Relaxed structures from a DFT study of B substituting for Si at the (112)[1-10] symmetric tilt grain boundary in C11b WSi2

They can include metastable forms and reference structures, such as a clean host or a free molecule. Learned potentials proposed many of the starting structures, and made any amorphous part.

A slab (BSi111W56), relaxed in r2SCAN with the first 20 atoms held:
168
Lattice="9.0838 0 0 4.5419 9.0292 0 0 0 40.47" pbc="T T F"
Si 5.676 2.762 17.906
Si 10.218 2.762 17.906
Si 5.676 7.276 17.906
Si 10.218 7.276 17.906
Si 3.405 4.038 18.129
Si 7.947 4.038 18.129
Si 7.947 8.552 18.129
Si 12.489 8.552 18.129
W 1.134 0.542 19.252
W 5.676 0.542 19.252
W 5.676 5.057 19.252
W 10.218 5.057 19.252
Si 3.405 4.036 20.371
Si 7.947 4.036 20.371
Si 7.947 8.551 20.371
Si 12.489 8.551 20.371
Si 5.676 2.761 20.596
Si 10.218 2.761 20.596
Si 5.676 7.275 20.596
Si 10.218 7.275 20.596
Si 3.404 2.213 6.502
Si 7.946 2.213 6.502
Si 3.404 6.728 6.502
Si 7.946 6.728 6.502
W 5.675 2.813 7.375
W 10.217 2.813 7.375
W 5.675 7.327 7.375
W 10.217 7.327 7.375
Si 3.405 4.01 7.986
Si 7.946 4.01 7.986
Si 7.947 8.525 7.986
Si 12.488 8.525 7.986
Si 1.134 0.601 8.485
Si 5.675 0.601 8.486
Si 5.675 5.115 8.486
Si 10.217 5.115 8.486
W 3.405 1.74 9.262
W 7.947 1.739 9.262
W 3.405 6.254 9.262
W 7.947 6.254 9.262
Si 5.676 2.853 9.886
Si 10.217 2.853 9.886
Si 5.676 7.367 9.886
Si 10.217 7.367 9.886
Si 3.405 3.996 10.537
Si 7.947 3.996 10.537
Si 7.947 8.51 10.537
Si 12.488 8.51 10.537
W 1.134 0.605 11.21
W 5.676 0.604 11.21
W 5.676 5.119 11.21
W 10.218 5.119 11.21
Si 3.405 1.728 11.841
Si 7.946 1.728 11.841
Si 3.405 6.243 11.841
Si 7.947 6.243 11.841
Si 5.676 2.862 12.528
Si 10.217 2.861 12.528
Si 5.676 7.376 12.528
Si 10.217 7.376 12.528
W 3.405 3.992 13.151
W 7.947 3.992 13.151
W 7.947 8.507 13.151
W 12.488 8.507 13.151
Si 1.134 0.593 13.814
Si 5.675 0.593 13.814
Si 5.676 5.108 13.814
Si 10.217 5.108 13.814
Si 3.405 1.728 14.492
Si 7.947 1.728 14.492
Si 3.405 6.243 14.492
Si 7.947 6.243 14.492
W 5.676 2.853 15.15
W 10.218 2.853 15.15
W 5.676 7.368 15.15
W 10.217 7.368 15.15
Si 3.405 3.989 15.692
Si 7.947 3.989 15.692
Si 7.947 8.503 15.692
Si 12.489 8.503 15.692
Si 1.134 0.586 16.481
Si 5.676 0.586 16.481
Si 5.676 5.101 16.48
Si 10.218 5.101 16.48
W 3.405 1.722 17.039
W 7.947 1.722 17.039
W 3.405 6.237 17.039
W 7.947 6.237 17.039
W 3.405 1.72 21.463
W 7.947 1.72 21.463
W 3.405 6.235 21.464
W 7.947 6.235 21.464
Si 1.134 0.584 22.019
Si 5.676 0.584 22.018
Si 5.676 5.099 22.019
Si 10.218 5.099 22.018
Si 3.405 3.986 22.809
Si 7.947 3.986 22.809
Si 7.947 8.5 22.809
Si 12.489 8.5 22.809
W 10.218 2.85 23.351
W 5.676 2.85 23.351
W 5.676 7.365 23.352
W 10.218 7.364 23.351
Si 3.405 1.728 24.01
Si 7.947 1.728 24.01
Si 3.406 6.243 24.01
Si 7.947 6.243 24.01
Si 1.134 0.591 24.688
Si 5.676 0.591 24.684
Si 5.676 5.105 24.685
Si 10.218 5.104 24.684
W 3.405 3.99 25.353
W 7.947 3.99 25.353
W 7.948 8.504 25.353
W 12.488 8.504 25.353
Si 5.676 2.868 25.976
Si 10.218 2.866 25.976
Si 5.676 7.381 25.978
Si 10.218 7.381 25.975
Si 3.404 1.728 26.658
Si 7.948 1.728 26.658
Si 3.407 6.243 26.66
Si 7.946 6.243 26.66
W 1.135 0.608 27.292
W 5.676 0.609 27.29
W 5.676 5.126 27.294
W 10.218 5.125 27.293
Si 3.405 3.996 27.956
Si 7.949 3.996 27.956
Si 7.944 8.511 27.955
Si 12.493 8.511 27.955
Si 5.676 2.86 28.62
Si 10.218 2.853 28.619
Si 5.676 7.385 28.638
Si 10.218 7.375 28.62
W 3.404 1.735 29.248
W 7.95 1.735 29.248
W 3.409 6.251 29.263
W 7.944 6.251 29.263
Si 5.677 0.623 29.927
Si 5.677 5.131 29.929
Si 10.218 5.12 29.926
Si 1.135 0.618 29.99
Si 3.412 3.975 30.583
Si 7.941 3.975 30.582
Si 7.963 8.505 30.565
Si 12.474 8.505 30.565
W 5.677 2.878 31.199
W 10.219 2.862 31.187
W 5.677 7.421 31.22
W 10.219 7.38 31.195
Si 3.287 1.701 31.98
Si 8.067 1.701 31.98
Si 3.409 6.247 31.983
Si 7.944 6.247 31.983
B 1.135 0.522 32.24
Si 5.677 0.652 32.462
Si 5.677 5.139 32.492
Si 10.219 5.139 32.485
W 7.942 8.495 33.05
W 12.495 8.495 33.05
W 3.398 3.921 33.083
W 7.955 3.921 33.083
Si 5.677 3.294 33.924
Si 10.219 3.3 33.928
Si 10.218 7.88 33.935
Si 5.677 8.245 33.883

A slab (BSi111W56), relaxed in r2SCAN with the first 20 atoms held:
168
Lattice="9.0838 0 0 4.5419 9.0292 0 0 0 40.47" pbc="T T F"
Si 5.676 2.762 17.906
Si 10.218 2.762 17.906
Si 5.676 7.276 17.906
Si 10.218 7.276 17.906
Si 3.405 4.038 18.129
Si 7.947 4.038 18.129
Si 7.947 8.552 18.129
Si 12.489 8.552 18.129
W 1.134 0.542 19.252
W 5.676 0.542 19.252
W 5.676 5.057 19.252
W 10.218 5.057 19.252
Si 3.405 4.036 20.371
Si 7.947 4.036 20.371
Si 7.947 8.551 20.371
Si 12.489 8.551 20.371
Si 5.676 2.761 20.596
Si 10.218 2.761 20.596
Si 5.676 7.275 20.596
Si 10.218 7.275 20.596
Si 3.405 2.213 6.502
Si 7.947 2.213 6.502
Si 3.406 6.727 6.502
Si 7.947 6.727 6.502
W 5.676 2.813 7.374
W 10.218 2.813 7.374
W 5.676 7.327 7.374
W 10.218 7.327 7.374
Si 3.406 4.01 7.986
Si 7.948 4.01 7.986
Si 7.948 8.525 7.986
Si 12.49 8.525 7.986
Si 1.135 0.6 8.485
Si 5.677 0.6 8.485
Si 5.677 5.115 8.485
Si 10.219 5.115 8.485
W 3.406 1.739 9.262
W 7.948 1.739 9.262
W 3.406 6.254 9.262
W 7.948 6.254 9.262
Si 5.677 2.852 9.885
Si 10.219 2.852 9.885
Si 5.677 7.367 9.885
Si 10.219 7.367 9.885
Si 3.406 3.996 10.536
Si 7.948 3.996 10.536
Si 7.948 8.51 10.536
Si 12.49 8.51 10.536
W 1.135 0.604 11.209
W 5.677 0.604 11.209
W 5.677 5.119 11.209
W 10.219 5.119 11.209
Si 3.406 1.728 11.841
Si 7.947 1.728 11.841
Si 3.406 6.243 11.841
Si 7.947 6.243 11.841
Si 5.677 2.861 12.528
Si 10.218 2.861 12.528
Si 5.677 7.376 12.528
Si 10.218 7.376 12.528
W 3.406 3.992 13.15
W 7.947 3.992 13.15
W 7.947 8.507 13.15
W 12.489 8.507 13.15
Si 1.134 0.593 13.814
Si 5.676 0.593 13.814
Si 5.676 5.107 13.814
Si 10.218 5.107 13.814
Si 3.405 1.728 14.492
Si 7.947 1.728 14.492
Si 3.405 6.242 14.492
Si 7.947 6.242 14.492
W 5.676 2.853 15.15
W 10.218 2.853 15.15
W 5.676 7.368 15.15
W 10.218 7.368 15.15
Si 3.405 3.988 15.692
Si 7.947 3.988 15.692
Si 7.947 8.503 15.692
Si 12.489 8.503 15.692
Si 1.134 0.586 16.48
Si 5.676 0.586 16.48
Si 5.676 5.101 16.48
Si 10.218 5.101 16.48
W 3.405 1.722 17.04
W 7.947 1.722 17.04
W 3.405 6.237 17.039
W 7.947 6.237 17.039
W 3.405 1.721 21.464
W 7.947 1.721 21.464
W 3.405 6.236 21.464
W 7.947 6.236 21.464
Si 1.134 0.586 22.017
Si 5.676 0.585 22.018
Si 5.676 5.1 22.017
Si 10.218 5.1 22.018
Si 3.405 3.988 22.809
Si 7.947 3.988 22.809
Si 7.947 8.502 22.808
Si 12.488 8.502 22.808
W 5.676 2.853 23.352
W 10.217 2.853 23.351
W 5.676 7.367 23.352
W 10.217 7.367 23.352
Si 3.405 1.731 24.01
Si 7.946 1.731 24.01
Si 3.405 6.246 24.01
Si 7.946 6.246 24.01
Si 1.133 0.594 24.682
Si 5.675 0.594 24.684
Si 5.675 5.107 24.682
Si 10.217 5.108 24.683
W 3.404 3.994 25.355
W 7.946 3.994 25.355
W 7.946 8.508 25.355
W 12.488 8.508 25.355
Si 5.675 2.871 25.976
Si 10.217 2.872 25.974
Si 5.675 7.385 25.972
Si 10.217 7.385 25.975
Si 3.404 1.734 26.66
Si 7.946 1.734 26.66
Si 3.405 6.247 26.658
Si 7.945 6.247 26.658
W 1.133 0.615 27.289
W 5.675 0.614 27.294
W 5.675 5.129 27.294
W 10.217 5.13 27.294
Si 3.406 4.003 27.958
Si 7.945 4.003 27.958
Si 7.947 8.519 27.956
Si 12.487 8.519 27.956
Si 5.675 2.864 28.624
Si 10.217 2.865 28.617
Si 5.675 7.383 28.613
Si 10.217 7.383 28.623
W 3.408 1.745 29.258
W 7.943 1.745 29.258
W 3.405 6.26 29.264
W 7.946 6.26 29.264
Si 1.133 0.624 29.912
Si 5.675 0.62 29.932
Si 5.675 5.128 29.921
Si 10.217 5.137 29.923
Si 3.406 3.987 30.588
Si 7.945 3.987 30.588
Si 7.948 8.516 30.583
Si 12.487 8.515 30.583
W 5.675 2.87 31.21
W 10.217 2.885 31.19
W 5.676 7.395 31.18
W 10.217 7.398 31.212
Si 3.413 1.738 31.998
Si 7.938 1.738 31.998
Si 3.408 6.242 31.956
Si 7.943 6.242 31.956
Si 1.134 0.693 32.445
Si 5.676 0.625 32.511
Si 5.676 5.152 32.487
Si 10.217 5.158 32.491
W 3.406 3.959 33.095
W 7.946 3.959 33.095
W 7.851 8.445 33.084
W 12.584 8.445 33.084
B 5.676 8.054 33.497
Si 10.217 7.835 33.944
Si 5.676 3.36 33.972
Si 10.217 3.358 33.968

A slab (BSi111W56), relaxed in r2SCAN with the first 20 atoms held:
168
Lattice="9.0838 0 0 4.5419 9.0292 0 0 0 40.47" pbc="T T F"
Si 5.676 2.762 17.906
Si 10.218 2.762 17.906
Si 5.676 7.276 17.906
Si 10.218 7.276 17.906
Si 3.405 4.038 18.129
Si 7.947 4.038 18.129
Si 7.947 8.552 18.129
Si 12.489 8.552 18.129
W 1.134 0.542 19.252
W 5.676 0.542 19.252
W 5.676 5.057 19.252
W 10.218 5.057 19.252
Si 3.405 4.036 20.371
Si 7.947 4.036 20.371
Si 7.947 8.551 20.371
Si 12.489 8.551 20.371
Si 5.676 2.761 20.596
Si 10.218 2.761 20.596
Si 5.676 7.275 20.596
Si 10.218 7.275 20.596
Si 3.405 2.213 6.501
Si 7.947 2.213 6.501
Si 3.405 6.728 6.501
Si 7.947 6.728 6.501
W 5.676 2.813 7.374
W 10.218 2.813 7.374
W 5.676 7.328 7.374
W 10.218 7.328 7.374
Si 3.406 4.01 7.985
Si 7.947 4.01 7.985
Si 7.947 8.525 7.985
Si 12.489 8.525 7.985
Si 1.135 0.601 8.485
Si 5.676 0.601 8.485
Si 5.676 5.115 8.485
Si 10.218 5.115 8.485
W 3.406 1.74 9.262
W 7.947 1.74 9.262
W 3.406 6.254 9.262
W 7.947 6.254 9.262
Si 5.676 2.853 9.885
Si 10.218 2.853 9.885
Si 5.676 7.367 9.885
Si 10.218 7.367 9.885
Si 3.405 3.996 10.536
Si 7.947 3.996 10.536
Si 7.947 8.511 10.536
Si 12.489 8.511 10.536
W 1.135 0.605 11.209
W 5.676 0.605 11.209
W 5.676 5.119 11.209
W 10.218 5.119 11.209
Si 3.405 1.729 11.841
Si 7.947 1.729 11.841
Si 3.405 6.243 11.841
Si 7.947 6.243 11.841
Si 5.676 2.862 12.528
Si 10.218 2.862 12.528
Si 5.676 7.376 12.528
Si 10.218 7.376 12.528
W 3.405 3.992 13.15
W 7.947 3.992 13.15
W 7.947 8.507 13.15
W 12.489 8.507 13.15
Si 1.134 0.593 13.814
Si 5.676 0.593 13.814
Si 5.676 5.108 13.814
Si 10.218 5.108 13.814
Si 3.405 1.728 14.492
Si 7.947 1.728 14.492
Si 3.405 6.243 14.492
Si 7.947 6.243 14.492
W 5.676 2.853 15.15
W 10.218 2.853 15.15
W 5.676 7.368 15.15
W 10.218 7.368 15.15
Si 3.405 3.989 15.692
Si 7.947 3.989 15.692
Si 7.947 8.503 15.692
Si 12.489 8.503 15.692
Si 1.134 0.586 16.48
Si 5.676 0.586 16.48
Si 5.676 5.101 16.48
Si 10.218 5.101 16.48
W 3.405 1.722 17.039
W 7.947 1.722 17.039
W 3.405 6.237 17.039
W 7.947 6.237 17.039
W 3.405 1.72 21.464
W 7.947 1.72 21.464
W 3.405 6.235 21.464
W 7.947 6.235 21.464
Si 1.134 0.584 22.017
Si 5.676 0.584 22.017
Si 5.676 5.099 22.018
Si 10.218 5.099 22.018
Si 3.405 3.986 22.808
Si 7.947 3.986 22.809
Si 7.947 8.5 22.809
Si 12.488 8.501 22.809
W 5.675 2.85 23.352
W 10.218 2.85 23.352
W 5.676 7.365 23.353
W 10.217 7.365 23.353
Si 3.404 1.728 24.009
Si 7.946 1.729 24.01
Si 3.405 6.244 24.01
Si 7.946 6.243 24.011
Si 1.133 0.59 24.683
Si 5.676 0.59 24.683
Si 5.676 5.106 24.683
Si 10.217 5.106 24.683
W 3.404 3.992 25.354
W 7.946 3.991 25.355
W 7.946 8.505 25.356
W 12.488 8.506 25.355
Si 5.676 2.868 25.972
Si 10.216 2.868 25.972
Si 5.675 7.382 25.976
Si 10.217 7.382 25.976
Si 3.404 1.726 26.65
Si 7.946 1.729 26.66
Si 3.404 6.247 26.661
Si 7.946 6.245 26.666
W 1.133 0.611 27.293
W 5.675 0.611 27.293
W 5.674 5.124 27.293
W 10.218 5.124 27.293
Si 3.404 3.998 27.947
Si 7.946 4.003 27.958
Si 7.946 8.511 27.962
Si 12.488 8.511 27.96
Si 5.673 2.859 28.613
Si 10.218 2.859 28.612
Si 5.675 7.376 28.629
Si 10.217 7.376 28.629
W 3.404 1.734 29.266
W 7.946 1.745 29.267
W 3.404 6.254 29.26
W 7.946 6.256 29.265
Si 1.134 0.609 29.919
Si 5.674 0.609 29.92
Si 5.679 5.133 29.926
Si 10.213 5.133 29.925
Si 3.404 3.963 30.537
Si 7.946 3.998 30.588
Si 12.488 8.494 30.591
Si 7.946 8.555 30.607
W 5.645 2.865 31.186
W 10.247 2.865 31.186
W 5.669 7.381 31.209
W 10.224 7.38 31.209
B 3.405 1.784 31.757
Si 7.946 1.728 31.972
Si 3.404 6.215 32.019
Si 7.946 6.289 32.041
Si 1.199 0.678 32.456
Si 5.611 0.678 32.457
Si 5.655 5.114 32.479
Si 10.238 5.114 32.478
W 3.404 3.752 33.002
W 7.946 3.942 33.078
W 12.488 8.476 33.085
W 7.947 8.554 33.06
Si 5.693 3.268 33.918
Si 10.199 3.268 33.917
Si 5.687 7.926 33.948
Si 10.206 7.924 33.948
